Relaxed point defects in SnGe2O6 (C2/c)

Each is one defect in a periodic cell, named by the atoms that it adds and removes. Nearby atoms may have rearranged, and its site needn't be the most stable one. Unless it was free, the lattice is the bulk crystal's, which may come from another functional.

One interstitial Br atom (BrGe16O48Sn8, charge -1), loosely relaxed in r2SCAN:
73
Lattice="-9.9923 0 0.1738 -1.7813 9.0602 5.3143 1.7813 9.0602 -5.3143" pbc="T T T"
O -7.338 8.391 -4.444
Ge -1.699 8.208 -4.009
Sn 1.31 9.936 -4
Ge -5.591 8.391 -3.892
O -0.266 11.116 -3.572
O -5.041 6.818 -3.387
O -0.013 8.385 -3.398
O -2.811 8.976 -2.899
O -7.778 13.387 -2.558
O -5.428 9.416 -2.467
O -0.525 13.83 -2.415
O -0.481 4.35 -2.333
O -3.3 14.243 -1.863
O -3.228 5.139 -1.838
O -8.179 9.547 -1.849
O -7.976 6.922 -1.508
O -2.967 11.525 -1.523
Sn 0.428 8.054 -1.374
Ge -2.642 9.81 -1.373
Sn -4.548 3.619 -1.218
Ge -1.537 5.194 -1.231
Ge -7.582 5.254 -1.239
Ge -6.526 9.842 -1.182
Sn -4.592 12.66 -1.226
Ge -7.568 14.463 -1.18
Ge -1.641 14.521 -1.246
O -1.128 6.869 -1.115
O -6.177 11.52 -0.832
O -6.06 2.469 -0.732
O -1.009 9.451 -0.729
O -5.884 5.167 -0.626
O -5.845 14.279 -0.635
Br -9.445 11.738 -0.474
O -3.754 9.091 -0.23
O -8.677 4.658 0
O -6.467 18.071 0.097
O -1.348 4.391 0.31
O -6.366 8.875 0.263
O -1.461 13.814 0.338
O -8.388 14.201 0.347
O -4.129 3.899 0.84
O -9.113 8.428 0.816
O -4.157 12.925 0.799
O -3.825 15.574 1.137
O -8.915 2.071 1.207
O -3.912 6.604 1.181
Ge -3.484 8.287 1.302
Sn -5.485 5.418 1.408
Sn -10.396 9.979 1.45
O -2.035 11.108 1.378
Ge -8.452 12.707 1.423
Ge -2.452 12.795 1.363
Sn -5.495 14.515 1.428
Ge -8.512 3.736 1.472
Ge -2.459 3.733 1.489
Ge -7.445 8.217 1.479
O -7.115 6.513 1.62
O -1.801 8.443 1.9
O -6.81 3.859 2.062
O -8.618 10.93 2.059
O -6.757 12.95 2.063
O -4.556 9.1 2.426
O -9.565 13.354 2.64
O -7.259 8.913 3.057
O -10.141 9.723 3.533
O -9.799 7.006 3.643
Ge -8.38 10.008 3.904
O -4.724 11.547 3.85
Sn -1.337 8.169 3.963
Ge -4.353 9.855 3.983
O -3.035 7.15 4.202
O -2.668 9.744 4.602
O -5.421 9.103 5.136

One interstitial Br atom (BrGe16O48Sn8, charge +1), loosely relaxed in r2SCAN:
73
Lattice="-9.9923 0 0.1738 -1.7813 9.0602 5.3143 1.7813 9.0602 -5.3143" pbc="T T T"
O -7.233 8.414 -4.414
Ge -1.664 8.25 -3.985
Sn 1.255 9.957 -3.853
Ge -5.412 8.579 -3.834
O -7.035 10.924 -3.63
O -0.254 11.193 -3.567
O -0.011 8.422 -3.275
O -2.821 8.829 -2.783
O -0.392 4.792 -2.489
O -5.476 8.834 -2.121
O -3.211 5.248 -1.976
O -3.219 14.204 -1.894
O -8.211 9.482 -1.673
O -2.929 11.495 -1.661
Sn -4.48 3.714 -1.329
Ge -1.549 5.367 -1.289
Ge -2.591 9.82 -1.346
Sn -4.519 12.602 -1.271
Ge -7.536 14.357 -1.348
Ge -1.546 14.437 -1.287
Sn 0.383 8.076 -1.205
Ge -7.647 5.048 -1.13
O -1.298 7.058 -0.993
Ge -6.53 9.754 -1.047
O -1.203 16.13 -1.02
O -6.107 11.437 -0.904
O -8.293 6.616 -0.826
O -0.905 9.701 -0.706
O -5.841 14.167 -0.739
O -5.917 5.136 -0.644
O -8.473 3.769 -0.281
O -8.529 13.362 -0.28
O -3.693 9.35 -0.063
O -3.644 0.267 -0.032
O -1.331 4.352 0.114
O -1.304 13.433 0.129
O -6.526 0.797 0.499
O -6.417 8.915 0.49
O -4.092 3.925 0.724
O -4.072 12.956 0.753
O -3.94 6.647 1.03
O -9.21 8.393 0.992
O -3.647 15.616 1.003
O -6.524 16.11 1.064
Ge -3.56 8.311 1.339
Sn -0.511 9.983 1.323
O -8.812 11.024 1.256
Ge -8.329 12.679 1.317
Sn -5.329 14.577 1.253
Ge -2.407 3.793 1.385
Sn -5.456 5.423 1.404
Ge -2.387 12.862 1.388
Ge -8.392 3.537 1.459
Ge -7.532 8.133 1.607
Br -9.375 15.565 1.616
O -2.006 11.203 1.719
O -7.106 6.453 1.77
O -1.855 8.464 1.94
O -6.729 13.168 1.939
O -6.705 3.776 2.007
O -9.459 4.586 2.363
O -9.473 13.651 2.414
O -4.579 8.937 2.617
O -2.222 4.843 2.77
O -7.375 8.835 3.216
O -10.064 9.735 3.537
O -4.696 11.584 3.723
O -9.819 6.958 3.842
O -7.886 11.655 3.764
Sn -1.367 8.172 3.93
Ge -4.327 9.912 4.04
Ge -8.36 10.003 4.063
O -2.646 9.719 4.71

One interstitial Br atom (BrGe16O48Sn8, charge +3), loosely relaxed in r2SCAN:
73
Lattice="-9.9923 0 0.1738 -1.7813 9.0602 5.3143 1.7813 9.0602 -5.3143" pbc="T T T"
O -7.293 8.318 -4.509
Ge -1.658 8.195 -4.047
Sn -8.521 9.873 -3.9
Ge -5.605 8.16 -3.844
O -5.213 6.505 -3.512
O 0.059 11.315 -3.47
O 0.016 8.496 -3.409
O -2.802 8.938 -2.913
O -5.74 9.253 -2.486
O -0.425 4.348 -2.277
O -0.491 13.509 -2.257
O -3.234 5.107 -1.846
O -3.234 14.192 -1.822
O -7.98 6.97 -1.706
O -8.468 9.92 -1.678
O -2.897 11.488 -1.527
Sn 0.431 8.041 -1.373
Ge -2.566 9.796 -1.416
Ge -7.559 5.325 -1.28
Ge -1.533 5.25 -1.274
O -1.19 6.948 -1.261
Br -9.364 11.505 -1.338
Ge -7.453 14.469 -1.318
O -2.909 2.52 -1.211
Sn -4.589 3.604 -1.2
Sn -4.511 12.633 -1.208
Ge -1.585 14.428 -1.178
O -6.152 2.455 -0.787
Ge -5.616 9.552 -0.776
O -0.997 9.457 -0.671
O -5.887 5.193 -0.592
O -5.852 11.259 -0.626
O -5.848 14.142 -0.585
O -3.82 9.062 -0.289
O -8.595 13.924 -0.061
O -8.602 4.836 0.039
O -6.322 8.358 0.25
O -6.338 17.811 0.191
O -1.297 13.62 0.342
O -1.336 4.647 0.362
O -9.008 11.31 0.712
O -9.087 8.423 0.824
O -4.063 12.914 0.825
O -4.153 3.893 0.86
O -8.841 2.063 0.997
O -3.769 15.557 1.136
O -3.902 6.565 1.222
Sn -0.442 9.901 1.295
Ge -8.429 3.71 1.372
Ge -2.468 3.863 1.398
Ge -3.51 8.243 1.366
O -2.023 11.054 1.429
Ge -2.379 12.757 1.429
Ge -8.405 12.922 1.356
Sn -5.386 14.436 1.437
Sn -5.535 5.435 1.472
Ge -7.467 8.163 1.588
O -1.803 8.391 1.879
O -6.75 12.859 2.03
O -6.76 3.811 2.07
O -7.117 6.525 2.057
O -4.534 9.267 2.345
O -9.46 4.308 2.661
O -9.485 13.267 2.677
O -7.319 9.452 2.762
O -9.999 9.728 3.478
O -9.664 7.055 3.657
Ge -4.329 9.88 3.98
O -2.965 7.054 4.103
Sn -11.293 8.122 4.082
Ge -8.314 9.862 4.169
O -2.635 9.682 4.57
O -5.414 9.025 5.056

One interstitial Br atom (BrGe16O48Sn8, atomic moments summing to 0.9 μB), loosely relaxed in r2SCAN:
73
Lattice="-9.9923 0 0.1738 -1.7813 9.0602 5.3143 1.7813 9.0602 -5.3143" pbc="T T T"
O -4.626 9.015 -5.067
O -7.371 8.389 -4.421
Ge -1.693 8.254 -4.001
Sn 1.307 9.961 -3.97
Ge -5.645 8.295 -3.868
O -5.227 6.621 -3.622
O -0.268 11.163 -3.626
O -0.007 8.422 -3.379
O -2.772 8.984 -2.838
O -0.475 4.464 -2.355
O -5.427 9.193 -2.381
O -3.253 5.184 -1.85
O -3.325 14.245 -1.863
O -8.186 9.569 -1.788
O -7.982 6.901 -1.525
O -2.918 11.551 -1.509
O -2.917 2.546 -1.418
Sn 0.448 8.052 -1.359
Ge -7.592 5.229 -1.273
Ge -2.576 9.847 -1.336
Ge -1.668 14.542 -1.266
Sn -4.558 3.629 -1.224
Ge -1.558 5.269 -1.248
Sn -4.572 12.631 -1.225
Ge -7.528 14.458 -1.225
O -1.173 6.958 -1.119
Ge -6.502 9.774 -1.144
O -6.104 2.469 -0.841
O -6.137 11.457 -0.848
O -0.897 9.58 -0.706
Br -9.483 11.853 -0.708
O -5.9 5.159 -0.639
O -5.856 14.221 -0.623
O -3.688 9.129 -0.197
O -8.666 4.597 -0.042
O -8.533 13.941 0.161
O -1.358 4.481 0.294
O -6.359 8.802 0.303
O -1.441 13.831 0.31
O -4.148 3.92 0.823
O -4.123 12.933 0.801
O -9.135 8.371 0.856
O -3.842 15.626 1.121
O -3.962 6.64 1.202
O -8.876 2.039 1.266
Ge -3.51 8.309 1.337
Ge -8.481 3.717 1.449
Ge -2.467 3.783 1.447
Sn -5.511 5.419 1.408
O -1.97 11.148 1.41
Ge -2.412 12.829 1.368
Sn -5.451 14.497 1.421
Ge -7.467 8.182 1.515
Sn -10.417 9.919 1.524
Ge -8.421 12.625 1.45
O -7.158 6.477 1.691
O -1.812 8.433 1.942
O -8.643 10.884 1.869
O -6.739 12.92 2.04
O -6.789 3.823 2.055
O -4.544 9.201 2.43
O -9.558 13.352 2.584
O -9.544 4.405 2.671
O -2.327 4.837 2.853
O -7.252 8.923 3.075
O -10.093 9.699 3.581
O -9.77 7.04 3.805
Sn -1.375 8.171 4.001
Ge -8.352 9.909 4.039
Ge -4.338 9.908 4.007
O -3.081 7.176 4.195
O -2.654 9.77 4.621
O -5.424 9.162 5.151

One interstitial Br atom (BrGe16O48Sn8, charge +2, atomic moments summing to 0.9 μB), loosely relaxed in r2SCAN:
73
Lattice="-9.9923 0 0.1738 -1.7813 9.0602 5.3143 1.7813 9.0602 -5.3143" pbc="T T T"
O -7.246 8.337 -4.379
Ge -1.662 8.261 -4.011
Sn 1.254 9.975 -3.878
Ge -5.401 8.554 -3.824
O -7.007 10.896 -3.725
Br -7.626 6.482 -3.648
O -0.255 11.187 -3.559
O 0.003 8.415 -3.313
O -2.817 8.822 -2.796
O -0.407 4.776 -2.478
O -5.471 8.873 -2.124
O -3.211 5.246 -1.947
O -3.236 14.234 -1.877
O -8.217 9.522 -1.698
O -2.941 11.509 -1.661
Ge -2.612 9.83 -1.367
Sn -4.459 3.679 -1.313
Ge -1.547 5.353 -1.267
Ge -7.528 14.394 -1.291
Ge -1.559 14.428 -1.258
O -8.181 6.714 -1.243
Sn 0.361 8.136 -1.245
Sn -4.524 12.614 -1.247
Ge -7.608 5.054 -1.081
Ge -6.54 9.789 -1.062
O -1.248 7.04 -0.981
O -6.151 11.482 -0.944
O -1.146 16.098 -0.94
O -0.924 9.716 -0.724
O -5.835 14.186 -0.718
O -5.889 5.112 -0.633
O -8.571 3.944 -0.181
O -3.699 9.35 -0.076
O -3.628 0.292 -0.046
O -8.574 13.66 -0.047
O -1.334 4.375 0.159
O -1.321 13.426 0.16
O -6.489 0.721 0.471
O -6.408 8.961 0.479
O -4.096 3.901 0.742
O -4.082 12.945 0.77
O -9.195 8.378 0.938
O -3.936 6.635 1.03
O -3.671 15.632 0.978
O -8.823 11.033 1.154
O -6.629 16.019 1.15
Ge -3.553 8.303 1.314
Sn -0.514 9.982 1.298
Sn -5.321 14.567 1.286
Ge -2.412 3.79 1.411
Sn -5.444 5.412 1.416
Ge -8.315 12.658 1.399
Ge -2.401 12.834 1.411
Ge -8.411 3.537 1.529
O -7.166 6.426 1.545
Ge -7.518 8.142 1.566
O -2.017 11.174 1.733
O -1.842 8.443 1.909
O -6.718 3.794 2.03
O -6.694 13.116 1.961
O -9.525 4.45 2.521
O -9.472 13.619 2.478
O -4.554 8.892 2.625
O -2.236 4.822 2.808
O -7.356 8.79 3.191
O -10.046 9.726 3.507
O -7.894 11.628 3.741
O -4.662 11.581 3.706
O -9.784 6.993 3.82
Sn -1.366 8.169 3.894
Ge -4.304 9.907 4.019
Ge -8.342 9.959 4.042
O -2.62 9.71 4.69
